Relaxed structures from a DFT study of vanadium (V, which isn't a vacancy) on Ga's site in InGaZnO4 (P2/m); Ga and Zn ordered in rows

They can include metastable forms, forms that only their symmetry keeps from distorting, and reference structures, such as a clean host or a free molecule. Many lattices were held, and may come from another functional. Learned potentials proposed many of the starting structures, and made any amorphous part.

A supercell with the defect (23 Ga, 24 In, 96 O, 1 V and 24 Zn atoms, charge +1, net moment 1 μB), relaxed in HSE06:
168
Lattice="-6.6269 -7.6318 8.5523 -6.6422 7.5823 -8.6074 -3.3892 -9.5682 -8.6349" pbc="T T T"
O -9.956 -1.892 -14.891
Ga -8.337 -2.929 -14.729
O -13.332 -5.797 -12.848
O -6.707 -5.78 -12.798
O -8.361 -2.924 -12.796
O -10.047 -0.094 -12.799
O -10.005 -5.783 -12.679
O -11.653 -2.928 -12.682
O -8.312 2.813 -12.655
In -11.68 -4.848 -11.682
In -8.358 -4.834 -11.675
In -10.014 -1.989 -11.654
In -6.689 -1.964 -11.655
In -8.332 0.897 -11.648
O -11.727 -6.773 -10.692
O -6.711 -3.887 -10.666
O -8.37 -1.023 -10.674
O -8.352 -6.738 -10.555
O -10.011 -3.891 -10.558
Zn -11.681 -6.739 -8.709
Zn -5.029 -6.724 -8.722
Zn -6.687 -3.869 -8.679
Zn -8.335 -1.013 -8.68
Ga -13.373 -9.604 -8.643
Ga -6.712 -9.584 -8.62
Ga -8.364 -6.735 -8.615
Ga -10.018 -3.885 -8.613
Ga -5.032 -1.008 -8.591
Ga -6.675 1.852 -8.59
Ga -8.316 4.715 -8.589
O -13.452 -7.699 -8.375
O -6.734 -7.697 -8.397
O -8.404 -4.854 -8.411
O -10.053 -2.003 -8.429
O -6.711 3.735 -8.395
O -9.97 -7.652 -8.32
O -11.62 -4.807 -8.32
O -4.98 -4.81 -8.27
O -6.629 -1.935 -8.299
O -8.276 0.927 -8.3
O -13.374 -9.628 -6.482
O -6.735 -9.599 -6.459
O -8.383 -6.748 -6.459
O -10.039 -3.891 -6.459
O -11.684 -1.049 -6.473
O -9.954 -9.55 -6.372
O -11.599 -6.696 -6.365
O -3.404 -3.866 -6.432
O -13.25 -3.845 -6.366
O -5.053 -1.016 -6.437
O -6.696 1.84 -6.438
O -8.334 4.703 -6.441
O -4.915 -6.696 -6.293
O -6.613 -3.821 -6.334
O -8.262 -0.968 -6.344
O -9.901 1.891 -6.339
O -4.928 4.769 -6.302
Ga -8.34 -10.519 -6.174
Ga -9.982 -7.67 -6.157
O -15.097 -6.81 -6.226
Ga -11.633 -4.812 -6.153
Zn -11.661 -10.547 -6.089
Zn -5.047 -10.524 -6.054
Zn -13.264 -7.716 -6.081
Zn -6.691 -7.672 -6.059
V -3.309 -7.622 -6.111
Zn -8.334 -4.808 -6.066
Ga -5.005 -4.777 -6.124
Zn -9.976 -1.955 -6.064
Ga -6.651 -1.936 -6.129
Ga -8.292 0.913 -6.145
Zn -3.349 -1.921 -6.039
Zn -4.994 0.922 -6.039
Zn -6.64 3.77 -6.031
O -8.352 -10.513 -4.229
O -10.001 -7.675 -4.219
O -11.648 -4.816 -4.216
O -5.01 -4.802 -4.193
O -13.295 -1.965 -4.221
O -6.659 -1.941 -4.189
O -8.293 0.902 -4.2
O -10.005 -13.37 -4.147
O -11.639 -10.527 -4.104
O -13.293 -7.673 -4.106
O -6.657 -7.646 -4.081
O -8.306 -4.791 -4.082
O -9.948 -1.932 -4.077
O -3.319 -1.919 -4.054
O -11.594 0.901 -4.12
O -4.967 0.936 -4.052
In -8.352 -12.42 -3.172
In -11.667 -12.448 -3.12
In -10.001 -9.58 -3.088
In -6.685 -9.568 -3.077
In -11.645 -6.722 -3.093
In -8.336 -6.71 -3.087
In -5.028 -6.697 -3.051
In -13.293 -3.865 -3.089
In -9.98 -3.853 -3.081
In -6.665 -3.842 -3.075
In -11.626 -1 -3.096
In -8.309 -0.99 -3.058
In -4.993 -0.98 -3.057
In -1.676 -0.968 -3.052
In -9.943 1.854 -3.144
In -3.323 1.884 -3.052
In -3.345 -3.831 -3.049
In -6.637 1.872 -3.047
O -11.67 -14.379 -2.134
O -8.362 -14.344 -2.075
O -6.731 -11.502 -2.09
O -8.359 -8.63 -2.089
O -10.006 -5.772 -2.089
O -3.371 -5.757 -2.066
O -11.653 -2.906 -2.085
O -5.02 -2.9 -2.061
O -6.666 -0.045 -2.055
O -9.986 -11.511 -1.974
O -11.651 -8.633 -1.982
O -5.023 -8.609 -1.952
O -13.297 -5.773 -1.982
O -6.67 -5.745 -1.952
O -8.313 -2.892 -1.951
O -1.676 -2.861 -1.923
O -9.976 -0.013 -1.944
O -3.316 -0.014 -1.923
Ga -8.362 -14.344 -0.224
Zn -6.684 -11.481 -0.106
Zn -8.333 -8.621 -0.104
Zn -9.983 -5.757 -0.104
Zn -3.339 -5.736 -0.077
Zn -11.629 -2.9 -0.1
Zn -4.989 -2.876 -0.08
Zn -6.64 -0.023 -0.071
Ga -10.011 -11.507 -0.037
Ga -5.027 -8.618 -0.009
Ga -6.676 -5.752 -0.014
Ga -8.328 -2.892 -0.012
O -8.401 -12.529 0.228
O -10.048 -9.625 0.156
O -11.694 -6.758 0.157
O -5.061 -6.727 0.189
O -6.711 -3.866 0.198
O -8.371 -1.003 0.185
O -1.697 -0.974 0.235
O -9.909 -15.239 0.323
O -6.629 -9.545 0.28
O -8.274 -6.68 0.285
O -9.926 -3.818 0.284
O -3.278 -3.793 0.312
O -11.59 -0.951 0.317
O -4.923 -0.937 0.314
O -6.695 -5.769 2.146
O -8.349 -2.905 2.14
O -8.258 -8.577 2.235
O -9.909 -5.716 2.238
O -4.909 -2.832 2.272
Ga -6.643 -9.54 2.444
Ga -8.299 -6.692 2.421
Ga -9.94 -3.837 2.445
Zn -8.323 -12.356 2.529
Zn -4.98 -6.688 2.499
Zn -6.635 -3.823 2.498
Ga -3.295 -3.807 2.45
O -8.313 -6.705 4.366
In -6.645 -5.74 5.422
O -6.657 -7.622 6.498
Zn -6.629 -7.621 8.461
